Relaxed structures: I41md NbP(101) on R-3m Ba3As2O8(0001)

6 cells of NbP(101) on 4 of Ba3As2O8(0001), with [010] along [10-10]; the film is strained by −0.4% and −3.1% in the plane and +1.4% along its normal. The learned potential PET-MAD placed the film on the substrate, for up to three pairs of terminations. DFT then relaxed up to 6 Å on each side of the interface, with the rest of the substrate held and the rest of the film rigid, and the same atoms of each slab alone.

The interface (24 As, 36 Ba, 48 Nb, 96 O and 48 P atoms), relaxed in r2SCAN+rVV10:
252
Lattice="0 9.9625 0 -11.5038 0 0 0 0 48" pbc="T T F"
Ba -8.623 4.979 6.816
Ba -2.872 4.979 6.816
Ba -11.499 9.96 6.816
Ba -5.747 9.96 6.816
O -8.642 0.076 7.244
O -2.89 0.076 7.244
O -5.766 5.057 7.244
O -0.015 5.057 7.244
O -7.248 2.444 7.252
O -1.496 2.444 7.252
O -9.993 2.469 7.254
O -4.241 2.469 7.254
O -10.124 7.425 7.252
O -7.117 7.45 7.254
O -4.372 7.425 7.252
O -1.365 7.45 7.254
As -8.627 1.66 7.845
As -2.875 1.66 7.845
As -5.751 6.641 7.845
As 0.001 6.641 7.845
Ba -11.502 3.325 9.331
Ba -5.75 3.325 9.331
O -8.628 4.978 9.273
O -2.876 4.978 9.273
Ba -8.626 8.307 9.331
Ba -2.874 8.307 9.331
O -5.752 9.959 9.273
O 0 9.959 9.273
O -8.628 1.651 9.54
O -2.876 1.651 9.54
O -5.752 6.632 9.54
O 0 6.632 9.54
As -5.752 0 10.966
As 0 0 10.966
As -8.627 4.981 10.966
As -2.876 4.981 10.966
O -5.752 1.603 11.522
O 0 1.603 11.522
O -10.016 4.18 11.522
O -7.24 4.18 11.522
O -4.264 4.18 11.522
O -1.488 4.18 11.522
O -8.628 6.584 11.522
O -2.876 6.584 11.522
O -10.116 9.161 11.522
O -7.14 9.161 11.522
O -4.364 9.161 11.522
O -1.388 9.161 11.522
Ba -8.628 1.66 12.09
Ba -2.876 1.66 12.09
Ba -5.752 6.642 12.09
Ba 0 6.642 12.09
Ba -5.752 3.321 13.737
Ba 0 3.321 13.737
Ba -8.628 8.302 13.737
Ba -2.876 8.302 13.737
O -10.116 0.801 14.305
O -7.14 0.801 14.305
O -4.364 0.801 14.305
O -1.388 0.801 14.305
O -8.628 3.378 14.305
O -2.876 3.378 14.305
O -10.016 5.783 14.305
O -7.24 5.783 14.305
O -4.264 5.783 14.305
O -1.488 5.783 14.305
O -5.752 8.36 14.305
O 0 8.36 14.305
As -5.752 0 14.885
As 0 0 14.885
As -8.628 4.981 14.885
As -2.876 4.981 14.885
O -5.752 3.321 16.316
O 0 3.321 16.316
O -8.628 8.302 16.316
O -2.876 8.302 16.316
Ba -8.628 1.66 16.447
Ba -2.876 1.66 16.447
Ba -5.752 6.642 16.447
Ba 0 6.642 16.447
O -5.752 0 16.579
O 0 0 16.579
O -8.628 4.981 16.579
O -2.876 4.981 16.579
As -5.752 3.321 18.01
As 0 3.321 18.01
As -8.628 8.302 18.01
As -2.876 8.302 18.01
O -10.116 2.519 18.59
O -7.14 2.519 18.59
O -4.364 2.519 18.59
O -1.388 2.519 18.59
O -5.752 4.924 18.59
O 0 4.924 18.59
O -10.016 7.501 18.59
O -7.24 7.501 18.59
O -4.264 7.501 18.59
O -1.488 7.501 18.59
O -8.628 9.905 18.59
O -2.876 9.905 18.59
Ba -5.752 0 19.158
Ba 0 0 19.158
Ba -8.628 4.981 19.158
Ba -2.876 4.981 19.158
Ba -8.628 1.66 20.805
Ba -2.876 1.66 20.805
Ba -5.752 6.642 20.805
Ba 0 6.642 20.805
O -8.661 6.705 21.343
O -2.909 6.697 21.344
O -1.517 9.105 21.346
O -11.483 1.725 21.362
O -5.72 1.724 21.358
O -10.101 4.124 21.383
O -7.118 4.113 21.385
O -4.345 4.12 21.389
O -1.371 4.11 21.383
O -10.045 9.11 21.384
O -7.267 9.104 21.358
O -4.291 9.106 21.367
As -11.483 3.319 21.937
As -5.731 3.317 21.939
As -8.653 8.301 21.906
As -2.9 8.298 21.891
O -8.469 1.657 23.397
O -5.964 6.513 23.397
O -0.154 6.544 23.375
O -2.648 1.627 23.478
Ba -5.831 0.058 23.565
Ba -0.108 0.059 23.566
O -11.46 3.288 23.626
O -5.701 3.271 23.628
Ba -8.581 5 23.565
Ba -2.821 4.968 23.569
O -8.646 8.274 23.592
O -2.9 8.281 23.576
As -8.607 1.675 25.085
As -5.822 6.62 25.082
As -0.043 6.632 25.063
As -2.849 1.662 25.166
O -10.04 0.92 25.579
O -4.306 0.934 25.611
O -10.155 5.842 25.61
O -4.414 5.831 25.598
O -11.5 8.24 25.583
O -5.76 8.232 25.583
O -8.596 3.259 25.684
O -2.818 3.261 25.734
O -7.299 0.849 25.78
O -7.158 5.867 25.819
O -1.403 5.885 25.756
O -1.582 0.813 25.924
Ba -8.712 8.331 26.019
Ba -2.951 8.266 26.001
Ba -11.447 3.335 26.113
Ba -5.71 3.342 26.121
P -9.865 0.502 29.023
P -4.123 5.503 29.017
P -4.085 2.144 29.077
P -9.798 3.841 29.114
P -9.829 7.135 29.092
P -4.056 8.818 29.139
Nb -2.285 0.525 29.505
Nb -8.037 5.502 29.517
Nb -8.085 2.134 29.551
Nb -2.367 3.845 29.557
Nb -2.328 7.105 29.587
Nb -8.099 8.831 29.618
Nb -11.151 2.168 30.346
Nb -5.398 3.827 30.348
Nb -5.41 0.507 30.361
Nb -11.159 5.483 30.351
Nb -5.405 7.148 30.364
Nb -11.154 8.807 30.355
P -1.927 2.165 31.347
P -7.677 3.829 31.345
P -1.927 8.821 31.349
P -7.677 0.522 31.385
P -1.925 5.472 31.376
P -7.677 7.131 31.369
P -10.788 0.508 32.207
P -5.039 2.167 32.213
P -10.794 3.825 32.212
P -5.034 5.485 32.212
P -10.792 7.145 32.212
P -5.038 8.809 32.221
Nb -3.251 0.507 32.747
Nb -9.003 2.173 32.748
Nb -3.25 3.821 32.746
Nb -9.005 5.483 32.748
Nb -3.247 7.15 32.746
Nb -9 8.806 32.746
Nb -6.367 0.507 33.548
Nb -0.619 2.163 33.538
Nb -6.37 3.827 33.539
Nb -0.617 5.486 33.545
Nb -6.368 7.144 33.544
Nb -0.617 8.81 33.538
P -8.617 0.506 34.639
P -2.865 2.167 34.639
P -8.617 3.827 34.639
P -2.865 5.488 34.639
P -8.617 7.148 34.639
P -2.865 8.809 34.639
P -0.209 0.504 35.418
P -5.961 2.165 35.418
P -0.209 3.825 35.418
P -5.961 5.486 35.418
P -0.209 7.146 35.418
P -5.961 8.806 35.418
Nb -4.186 0.507 35.991
Nb -9.938 2.167 35.991
Nb -4.186 3.827 35.991
Nb -9.938 5.488 35.991
Nb -4.186 7.148 35.991
Nb -9.938 8.809 35.991
Nb -7.284 0.504 36.781
Nb -1.532 2.165 36.781
Nb -7.284 3.825 36.781
Nb -1.532 5.486 36.781
Nb -7.284 7.146 36.781
Nb -1.532 8.806 36.781
P -9.551 0.507 37.856
P -3.799 2.167 37.856
P -9.551 3.828 37.856
P -3.799 5.488 37.856
P -9.551 7.148 37.856
P -3.799 8.809 37.856
P -1.147 0.503 38.693
P -6.899 2.164 38.693
P -1.147 3.824 38.693
P -6.899 5.485 38.693
P -1.147 7.145 38.693
P -6.899 8.806 38.693
Nb -5.079 0.507 39.249
Nb -10.831 2.168 39.249
Nb -5.079 3.828 39.249
Nb -10.831 5.488 39.249
Nb -5.079 7.149 39.249
Nb -10.831 8.809 39.249
Nb -8.284 0.503 39.906
Nb -2.532 2.163 39.906
Nb -8.284 3.824 39.906
Nb -2.532 5.484 39.906
Nb -8.284 7.144 39.906
Nb -2.532 8.805 39.906
P -10.351 0.507 41.129
P -4.6 2.168 41.129
P -10.351 3.828 41.129
P -4.6 5.489 41.129
P -10.351 7.149 41.129
P -4.6 8.809 41.129

The strained slab of I41md NbP(101) alone (48 Nb and 48 P atoms), relaxed in r2SCAN+rVV10:
96
Lattice="0 9.9625 0 -11.5038 0 0 0 0 25.6" pbc="T T F"
P -9.869 0.502 6.773
P -4.117 2.162 6.773
P -9.869 3.823 6.773
P -4.117 5.483 6.773
P -9.869 7.143 6.773
P -4.117 8.804 6.773
Nb -2.365 0.502 7.302
Nb -8.117 2.162 7.302
Nb -2.365 3.823 7.302
Nb -8.117 5.483 7.302
Nb -2.365 7.143 7.302
Nb -8.117 8.804 7.302
Nb -5.442 0.502 8.066
Nb -11.193 2.162 8.066
Nb -5.442 3.822 8.066
Nb -11.193 5.483 8.066
Nb -5.442 7.143 8.066
Nb -11.193 8.804 8.066
P -7.709 0.502 9.095
P -1.957 2.162 9.095
P -7.709 3.823 9.095
P -1.957 5.483 9.095
P -7.709 7.143 9.095
P -1.957 8.804 9.095
P -10.822 0.501 9.926
P -5.07 2.162 9.926
P -10.822 3.822 9.926
P -5.07 5.483 9.926
P -10.822 7.143 9.926
P -5.07 8.804 9.926
Nb -3.281 0.502 10.471
Nb -9.033 2.162 10.471
Nb -3.281 3.823 10.471
Nb -9.033 5.483 10.471
Nb -3.281 7.143 10.471
Nb -9.033 8.804 10.471
Nb -6.398 0.501 11.265
Nb -0.646 2.162 11.265
Nb -6.398 3.822 11.265
Nb -0.646 5.482 11.265
Nb -6.398 7.143 11.265
Nb -0.646 8.803 11.265
P -8.646 0.502 12.363
P -2.894 2.163 12.363
P -8.646 3.823 12.363
P -2.894 5.484 12.363
P -8.646 7.144 12.363
P -2.894 8.805 12.363
P -0.238 0.5 13.142
P -5.99 2.161 13.142
P -0.238 3.821 13.142
P -5.99 5.481 13.142
P -0.238 7.142 13.142
P -5.99 8.802 13.142
Nb -4.215 0.503 13.715
Nb -9.967 2.163 13.715
Nb -4.215 3.824 13.715
Nb -9.967 5.484 13.715
Nb -4.215 7.144 13.715
Nb -9.967 8.805 13.715
Nb -7.313 0.5 14.505
Nb -1.561 2.161 14.505
Nb -7.313 3.821 14.505
Nb -1.561 5.481 14.505
Nb -7.313 7.142 14.505
Nb -1.561 8.802 14.505
P -9.58 0.503 15.581
P -3.828 2.163 15.581
P -9.58 3.824 15.581
P -3.828 5.484 15.581
P -9.58 7.144 15.581
P -3.828 8.805 15.581
P -1.176 0.499 16.417
P -6.928 2.16 16.417
P -1.176 3.82 16.417
P -6.928 5.481 16.417
P -1.176 7.141 16.417
P -6.928 8.802 16.417
Nb -5.108 0.503 16.974
Nb -10.86 2.164 16.974
Nb -5.108 3.824 16.974
Nb -10.86 5.484 16.974
Nb -5.108 7.145 16.974
Nb -10.86 8.805 16.974
Nb -8.313 0.499 17.63
Nb -2.561 2.159 17.63
Nb -8.313 3.82 17.63
Nb -2.561 5.48 17.63
Nb -8.313 7.141 17.63
Nb -2.561 8.801 17.63
P -10.38 0.503 18.853
P -4.628 2.164 18.853
P -10.38 3.824 18.853
P -4.628 5.485 18.853
P -10.38 7.145 18.853
P -4.628 8.806 18.853

The interface (24 As, 36 Ba, 48 Nb, 96 O and 48 P atoms), relaxed in r2SCAN+rVV10:
252
Lattice="0 9.9625 0 -11.5038 0 0 0 0 48" pbc="T T F"
Ba -8.623 4.979 7.125
Ba -2.872 4.979 7.125
Ba -11.499 9.96 7.125
Ba -5.747 9.96 7.125
O -8.642 0.076 7.553
O -2.89 0.076 7.553
O -7.248 2.444 7.56
O -1.496 2.444 7.56
O -9.993 2.469 7.563
O -4.241 2.469 7.563
O -5.766 5.057 7.553
O -0.015 5.057 7.553
O -10.124 7.425 7.56
O -7.117 7.45 7.563
O -4.372 7.425 7.56
O -1.365 7.45 7.563
As -8.627 1.66 8.153
As -2.875 1.66 8.153
As -5.751 6.641 8.153
As 0.001 6.641 8.153
Ba -11.502 3.325 9.64
Ba -5.75 3.325 9.64
O -8.628 4.978 9.582
O -2.876 4.978 9.582
Ba -8.626 8.307 9.64
Ba -2.874 8.307 9.64
O -5.752 9.959 9.582
O 0 9.959 9.582
O -8.628 1.651 9.849
O -2.876 1.651 9.849
O -5.752 6.632 9.849
O 0 6.632 9.849
As -5.752 0 11.275
As 0 0 11.275
As -8.627 4.981 11.275
As -2.876 4.981 11.275
O -5.752 1.603 11.831
O 0 1.603 11.831
O -10.016 4.18 11.831
O -7.24 4.18 11.831
O -4.264 4.18 11.831
O -1.488 4.18 11.831
O -8.628 6.584 11.831
O -2.876 6.584 11.831
O -10.116 9.161 11.831
O -7.14 9.161 11.831
O -4.364 9.161 11.831
O -1.388 9.161 11.831
Ba -8.628 1.66 12.399
Ba -2.876 1.66 12.399
Ba -5.752 6.642 12.399
Ba 0 6.642 12.399
Ba -5.752 3.321 14.046
Ba 0 3.321 14.046
Ba -8.628 8.302 14.046
Ba -2.876 8.302 14.046
O -10.116 0.801 14.614
O -7.14 0.801 14.614
O -4.364 0.801 14.614
O -1.388 0.801 14.614
O -8.628 3.378 14.614
O -2.876 3.378 14.614
O -10.016 5.783 14.614
O -7.24 5.783 14.614
O -4.264 5.783 14.614
O -1.488 5.783 14.614
O -5.752 8.36 14.614
O 0 8.36 14.614
As -5.752 0 15.194
As 0 0 15.194
As -8.628 4.981 15.194
As -2.876 4.981 15.194
O -5.752 3.321 16.624
O 0 3.321 16.624
O -8.628 8.302 16.624
O -2.876 8.302 16.624
Ba -8.628 1.66 16.756
Ba -2.876 1.66 16.756
Ba -5.752 6.642 16.756
Ba 0 6.642 16.756
O -5.752 0 16.888
O 0 0 16.888
O -8.628 4.981 16.888
O -2.876 4.981 16.888
As -5.752 3.321 18.319
As 0 3.321 18.319
As -8.628 8.302 18.319
As -2.876 8.302 18.319
O -10.116 2.519 18.898
O -7.14 2.519 18.898
O -4.364 2.519 18.898
O -1.388 2.519 18.898
O -5.752 4.924 18.898
O 0 4.924 18.898
O -10.016 7.501 18.898
O -7.24 7.501 18.898
O -4.264 7.501 18.898
O -1.488 7.501 18.898
O -8.628 9.905 18.898
O -2.876 9.905 18.898
Ba -5.752 0 19.467
Ba 0 0 19.467
Ba -8.628 4.981 19.467
Ba -2.876 4.981 19.467
Ba -8.628 1.66 21.113
Ba -2.876 1.66 21.113
Ba -5.752 6.642 21.113
Ba 0 6.642 21.113
O -5.76 1.72 21.678
O -0.005 1.723 21.674
O -10.12 4.119 21.683
O -7.141 4.121 21.682
O -4.37 4.119 21.684
O -1.388 4.123 21.68
O -8.613 6.704 21.679
O -2.864 6.703 21.681
O -10.004 9.101 21.691
O -7.234 9.104 21.686
O -4.252 9.098 21.683
O -1.482 9.104 21.686
As -5.757 3.318 22.237
As -0.004 3.321 22.236
As -8.617 8.302 22.244
As -2.866 8.301 22.243
O -8.72 1.638 23.712
O -2.907 1.652 23.694
O -11.453 6.623 23.689
O -5.668 6.62 23.71
Ba -11.487 0.017 23.871
Ba -5.721 0 23.876
O -5.767 3.309 23.926
O -0.013 3.314 23.925
Ba -8.642 4.993 23.875
Ba -2.881 4.985 23.869
O -8.604 8.287 23.934
O -2.862 8.299 23.932
As -8.647 1.668 25.403
As -2.899 1.656 25.389
As -11.462 6.646 25.383
As -5.717 6.646 25.402
O -10.01 0.877 26.041
O -7.262 0.874 25.962
O -4.268 0.87 25.991
O -1.515 0.87 25.971
O -2.885 3.25 25.968
O -8.63 3.259 25.975
O -7.093 5.842 25.971
O -10.093 5.859 25.987
O -4.343 5.857 26.019
O -1.339 5.85 25.968
O -11.484 8.237 25.957
O -5.74 8.232 25.983
Ba -5.817 3.325 26.401
Ba -0.088 3.325 26.4
Ba -8.543 8.325 26.418
Ba -2.767 8.284 26.414
P -10.049 0.804 29.178
P -4.213 2.393 29.216
P -9.959 4.151 29.217
P -4.297 5.755 29.178
P -10.042 7.347 29.216
P -4.291 9.161 29.217
P -7.484 2.462 29.915
P -1.73 4.088 29.912
P -1.731 7.428 29.928
P -7.481 9.082 29.927
P -1.751 0.789 29.955
P -7.501 5.758 29.956
Nb -5.663 7.426 30.447
Nb -11.413 9.085 30.441
Nb -5.678 0.795 30.494
Nb -11.41 2.447 30.462
Nb -5.657 4.102 30.459
Nb -11.429 5.752 30.494
Nb -8.781 0.786 31.255
Nb -3.027 2.447 31.296
Nb -8.779 4.101 31.299
Nb -3.029 5.761 31.254
Nb -8.779 7.43 31.281
Nb -3.027 9.079 31.283
P -11.045 0.78 32.365
P -5.295 2.451 32.383
P -11.047 4.096 32.384
P -5.293 5.767 32.366
P -11.047 7.431 32.374
P -5.295 9.08 32.376
P -2.656 0.78 33.208
P -8.407 2.438 33.203
P -2.655 4.109 33.202
P -8.408 5.768 33.208
P -2.658 7.42 33.201
P -8.409 9.09 33.2
Nb -6.618 0.783 33.753
Nb -0.867 2.442 33.758
Nb -6.619 4.105 33.758
Nb -0.866 5.765 33.753
Nb -6.619 7.426 33.755
Nb -0.868 9.084 33.755
Nb -9.732 0.784 34.545
Nb -3.98 2.444 34.545
Nb -9.732 4.104 34.545
Nb -3.98 5.765 34.545
Nb -9.732 7.425 34.545
Nb -3.98 9.086 34.545
P -0.476 0.782 35.641
P -6.227 2.443 35.641
P -0.476 4.103 35.641
P -6.227 5.764 35.641
P -0.476 7.424 35.641
P -6.227 9.085 35.641
P -3.648 0.781 36.435
P -9.4 2.442 36.435
P -3.648 4.102 36.435
P -9.4 5.763 36.435
P -3.648 7.423 36.435
P -9.4 9.084 36.435
Nb -7.594 0.783 36.95
Nb -1.842 2.443 36.95
Nb -7.594 4.104 36.95
Nb -1.842 5.764 36.95
Nb -7.594 7.425 36.95
Nb -1.842 9.085 36.95
Nb -10.685 0.782 37.839
Nb -4.933 2.442 37.839
Nb -10.685 4.103 37.839
Nb -4.933 5.763 37.839
Nb -10.685 7.423 37.839
Nb -4.933 9.084 37.839
P -1.489 0.783 38.777
P -7.241 2.444 38.777
P -1.489 4.104 38.777
P -7.241 5.764 38.777
P -1.489 7.425 38.777
P -7.241 9.085 38.777
P -4.529 0.781 39.827
P -10.281 2.442 39.827
P -4.529 4.102 39.827
P -10.281 5.762 39.827
P -4.529 7.423 39.827
P -10.281 9.083 39.827
Nb -8.417 0.784 40.171
Nb -2.665 2.444 40.171
Nb -8.417 4.104 40.171
Nb -2.665 5.765 40.171
Nb -8.417 7.425 40.171
Nb -2.665 9.086 40.171
Nb -0.306 0.783 40.839
Nb -6.058 2.443 40.839
Nb -0.306 4.104 40.839
Nb -6.058 5.764 40.839
Nb -0.306 7.425 40.839
Nb -6.058 9.085 40.839

The strained slab of I41md NbP(101) alone (48 Nb and 48 P atoms), relaxed in r2SCAN+rVV10:
96
Lattice="0 9.9625 0 -11.5038 0 0 0 0 25.6" pbc="T T F"
P -9.938 0.783 6.988
P -4.186 2.443 6.988
P -9.938 4.104 6.988
P -4.186 5.764 6.988
P -9.938 7.424 6.988
P -4.186 9.085 6.988
P -1.679 0.782 7.742
P -7.431 2.442 7.741
P -1.679 4.103 7.741
P -7.431 5.763 7.741
P -1.679 7.424 7.741
P -7.431 9.084 7.742
Nb -5.6 0.782 8.248
Nb -11.352 2.443 8.248
Nb -5.6 4.103 8.248
Nb -11.352 5.763 8.248
Nb -5.6 7.424 8.248
Nb -11.352 9.084 8.248
Nb -8.722 0.782 9.078
Nb -2.97 2.442 9.078
Nb -8.722 4.103 9.078
Nb -2.97 5.763 9.078
Nb -8.722 7.424 9.078
Nb -2.97 9.084 9.078
P -10.992 0.782 10.164
P -5.24 2.442 10.164
P -10.992 4.103 10.164
P -5.24 5.763 10.164
P -10.992 7.424 10.164
P -5.24 9.084 10.164
P -2.599 0.782 11.001
P -8.351 2.442 11.001
P -2.599 4.103 11.001
P -8.351 5.763 11.001
P -2.599 7.424 11.001
P -8.351 9.084 11.001
Nb -6.562 0.782 11.548
Nb -0.81 2.442 11.548
Nb -6.562 4.103 11.548
Nb -0.81 5.763 11.548
Nb -6.562 7.424 11.548
Nb -0.81 9.084 11.548
Nb -9.675 0.782 12.338
Nb -3.923 2.443 12.338
Nb -9.675 4.103 12.338
Nb -3.923 5.764 12.338
Nb -9.675 7.424 12.338
Nb -3.923 9.085 12.338
P -0.419 0.781 13.435
P -6.171 2.442 13.435
P -0.419 4.102 13.435
P -6.171 5.763 13.435
P -0.419 7.423 13.435
P -6.171 9.083 13.435
P -3.592 0.78 14.228
P -9.344 2.441 14.228
P -3.592 4.101 14.228
P -9.344 5.762 14.228
P -3.592 7.422 14.228
P -9.344 9.082 14.228
Nb -7.537 0.782 14.743
Nb -1.786 2.442 14.743
Nb -7.537 4.103 14.743
Nb -1.786 5.763 14.743
Nb -7.537 7.423 14.743
Nb -1.786 9.084 14.743
Nb -10.629 0.781 15.632
Nb -4.877 2.441 15.632
Nb -10.629 4.101 15.632
Nb -4.877 5.762 15.632
Nb -10.629 7.422 15.632
Nb -4.877 9.083 15.632
P -1.433 0.782 16.57
P -7.184 2.442 16.57
P -1.433 4.103 16.57
P -7.184 5.763 16.57
P -1.433 7.424 16.57
P -7.184 9.084 16.57
P -4.473 0.78 17.621
P -10.225 2.44 17.621
P -4.473 4.101 17.621
P -10.225 5.761 17.621
P -4.473 7.422 17.621
P -10.225 9.082 17.621
Nb -8.36 0.782 17.964
Nb -2.609 2.443 17.964
Nb -8.36 4.103 17.964
Nb -2.609 5.764 17.964
Nb -8.36 7.424 17.964
Nb -2.609 9.085 17.964
Nb -0.25 0.782 18.633
Nb -6.002 2.442 18.633
Nb -0.25 4.103 18.633
Nb -6.002 5.763 18.633
Nb -0.25 7.423 18.633
Nb -6.002 9.084 18.633
